Relaxed structures: CsMnCl3

One point defect at a time was put into CsMnCl3: Cl-on-Mn antisite; O interstitial; H interstitial. The perfect cell has 30 atoms. Its lattice was held, and the atoms relaxed.

A neutral Cl-on-Mn antisite in CsMnCl3 (Pm-3m), 30-atom cell, spin-polarized, relaxed in r2SCAN:
{"group": "I4/mmm", "cell": {"a": 7.209, "c": 30.583}, "sites": [["Cl", "2b", 0, 0, 0.5], ["Cl", "4e", 0, 0, 0.0889], ["Cl", "4e", 0, 0, 0.2514], ["Cl", "4e", 0, 0, 0.4049], ["Cl", "8h", 0.221, 0.221, 0], ["Cl", "16m", 0.2486, 0.2486, 0.3302], ["Cs", "4d", 0, 0.5, 0.25], ["Cs", "8g", 0, 0.5, 0.0821], ["Mn", "2a", 0, 0, 0], ["Mn", "4e", 0, 0, 0.1673], ["Mn", "4e", 0, 0, 0.3305]]}

A neutral Cl-on-Mn antisite in CsMnCl3 (Pm-3m), 30-atom cell, spin-polarized, relaxed in PBEsol:
{"group": "I4/mmm", "cell": {"a": 7.079, "c": 30.034}, "sites": [["Cl", "2b", 0, 0, 0.5], ["Cl", "4e", 0, 0, 0.0888], ["Cl", "4e", 0, 0, 0.2515], ["Cl", "4e", 0, 0, 0.4043], ["Cl", "8h", 0.2217, 0.2217, 0], ["Cl", "16m", 0.2489, 0.2489, 0.33], ["Cs", "4d", 0, 0.5, 0.25], ["Cs", "8g", 0, 0.5, 0.0813], ["Mn", "2a", 0, 0, 0], ["Mn", "4e", 0, 0, 0.1672], ["Mn", "4e", 0, 0, 0.3302]]}

A neutral O interstitial in CsMnCl3 (Pm-3m), 30-atom cell, spin-polarized, relaxed in r2SCAN:
31
Lattice="0 -5.0972 -5.0972 0 -5.0972 5.0972 -15.2916 -5.0972 0" pbc="T T T"
Cl -7.574 -7.612 -5.079
Cl -12.712 -10.245 -2.549
Mn -12.747 -7.711 -2.549
Mn -2.56 -7.659 -2.549
Cl -10.15 -7.647 -2.549
Mn -7.627 -7.631 -2.549
Cl -5.084 -7.627 -2.549
Cl -2.557 -5.117 -2.549
Cl -0.022 -2.632 -2.549
Cs -10.253 -4.952 -0.172
Cl -12.778 -12.748 0.04
Cs -5.051 -10.186 0
Cl -12.778 -7.651 -0.04
Cl -2.542 -7.659 -0.004
Cl -7.574 -7.612 -0.018
Cs -5.051 -5.088 0
Cs -0.005 -5.13 -0.011
Cl -2.542 -2.562 0.004
Cs -0.005 -0.032 0.011
Cs -10.253 -10.049 0.172
Cl -12.913 -10.306 2.549
Cl -7.638 -10.124 2.549
O -10.903 -8.244 2.549
Mn -12.862 -7.728 2.549
Mn -2.468 -7.664 2.549
Mn -7.396 -7.646 2.549
Cl -4.991 -7.638 2.549
Cl -9.814 -6.99 2.549
Cl -7.567 -5.073 2.549
Cl -2.532 -5.109 2.549
Cl -0.038 -2.561 2.549

A neutral O interstitial in CsMnCl3 (Pm-3m), 30-atom cell, spin-polarized, relaxed in PBEsol:
31
Lattice="0 -5.0057 -5.0057 0 -5.0057 5.0057 -15.0172 -5.0057 0" pbc="T T T"
Cl -7.433 -7.486 -4.985
Cl -12.474 -10.063 -2.503
Cl -7.446 -9.989 -2.503
Mn -12.517 -7.575 -2.503
Cl -9.972 -7.509 -2.503
Mn -7.492 -7.499 -2.503
Cl -4.993 -7.502 -2.503
Mn -2.515 -7.525 -2.503
Cl -0.038 -7.517 -2.503
Cl -2.517 -5.027 -2.503
Cl -0.02 -2.586 -2.503
Cs -10.079 -4.857 -0.176
Cl -12.561 -12.514 0.043
Cs -4.96 -10.008 -0.001
Cl -12.561 -7.509 -0.043
Cl -7.433 -7.486 -0.021
Cl -2.497 -7.523 -0.003
Cs -4.96 -5.003 0.001
Cs -0.007 -5.036 -0.012
Cl -2.497 -2.517 0.003
Cs -0.007 -0.03 0.012
Cs -10.079 -9.863 0.176
Cl -12.683 -10.114 2.503
Cl -7.497 -9.958 2.503
O -10.712 -8.068 2.503
Mn -12.636 -7.587 2.503
Mn -7.255 -7.533 2.503
Cl -4.899 -7.495 2.503
Mn -2.421 -7.528 2.503
Cl -9.593 -6.83 2.503
Cl -2.483 -5.019 2.503

A neutral H interstitial in CsMnCl3 (Pm-3m), 30-atom cell, spin-polarized, relaxed in r2SCAN:
31
Lattice="0 -5.0972 -5.0972 0 -5.0972 5.0972 -15.2916 -5.0972 0" pbc="T T T"
Mn -7.664 -7.564 -2.686
Cl -5.136 -7.564 -2.697
Cl -12.865 -10.067 -2.572
Mn -12.815 -7.563 -2.583
Cl -10.174 -7.564 -2.614
Mn -2.619 -7.564 -2.633
Cl -0.099 -7.564 -2.616
Cl -2.586 -5.027 -2.63
Cl -7.519 -7.564 -0.213
Cs -5.085 -10.116 -0.11
Cl -12.817 -7.563 -0.051
Cl -2.583 -7.564 -0.094
Cs -5.085 -5.011 -0.11
Cl -2.585 -2.466 -0.072
Cl -12.929 -12.661 0.035
Cs -10.271 -10.062 -0.005
Cs -0.06 -10.113 -0.049
Cs -10.271 -5.065 -0.005
Cs -0.06 -5.014 -0.049
H -8.849 -7.564 1.918
Cl -7.641 -9.983 2.437
Mn -7.377 -7.564 2.432
Cl -4.983 -7.564 2.442
Cl -7.641 -5.145 2.437
Cl -12.865 -10.157 2.525
Mn -12.961 -7.563 2.525
Mn -2.502 -7.564 2.471
Cl -0.081 -7.563 2.528
Cl -2.586 -5.003 2.467
Cl -10.611 -7.563 2.76
Cl -7.663 -7.564 5.005

A neutral H interstitial in CsMnCl3 (Pm-3m), 30-atom cell, spin-polarized, relaxed in PBEsol:
31
Lattice="0 -5.0057 -5.0057 0 -5.0057 5.0057 -15.0172 -5.0057 0" pbc="T T T"
Cl -5.03 -7.428 -2.667
Cl -10.029 -7.428 -2.58
Mn -7.541 -7.431 -2.617
Mn -2.562 -7.428 -2.582
Cl -0.085 -7.428 -2.561
Cl -2.545 -4.932 -2.575
Cl -12.627 -9.896 -2.53
Mn -12.583 -7.428 -2.537
Cl -7.4 -7.427 -0.299
Cs -5 -9.909 -0.092
Cl -2.547 -7.428 -0.079
Cs -5 -4.947 -0.093
Cl -2.536 -2.422 -0.071
Cl -12.673 -12.434 0.018
Cl -7.554 -12.432 -0.001
Cs -10.107 -9.875 -0.016
Cs -0.059 -9.932 -0.047
Cl -12.594 -7.428 -0.048
Cs -10.107 -4.98 -0.017
Cs -0.059 -4.923 -0.047
H -8.526 -7.429 1.67
Cl -7.54 -9.746 2.403
Cl -4.934 -7.427 2.419
Mn -2.477 -7.428 2.439
Cl -7.541 -5.109 2.402
Cl -2.544 -4.918 2.43
Cl -12.627 -9.966 2.476
Mn -12.684 -7.428 2.49
Cl -0.076 -7.428 2.471
Mn -7.301 -7.428 2.589
Cl -10.348 -7.427 2.658
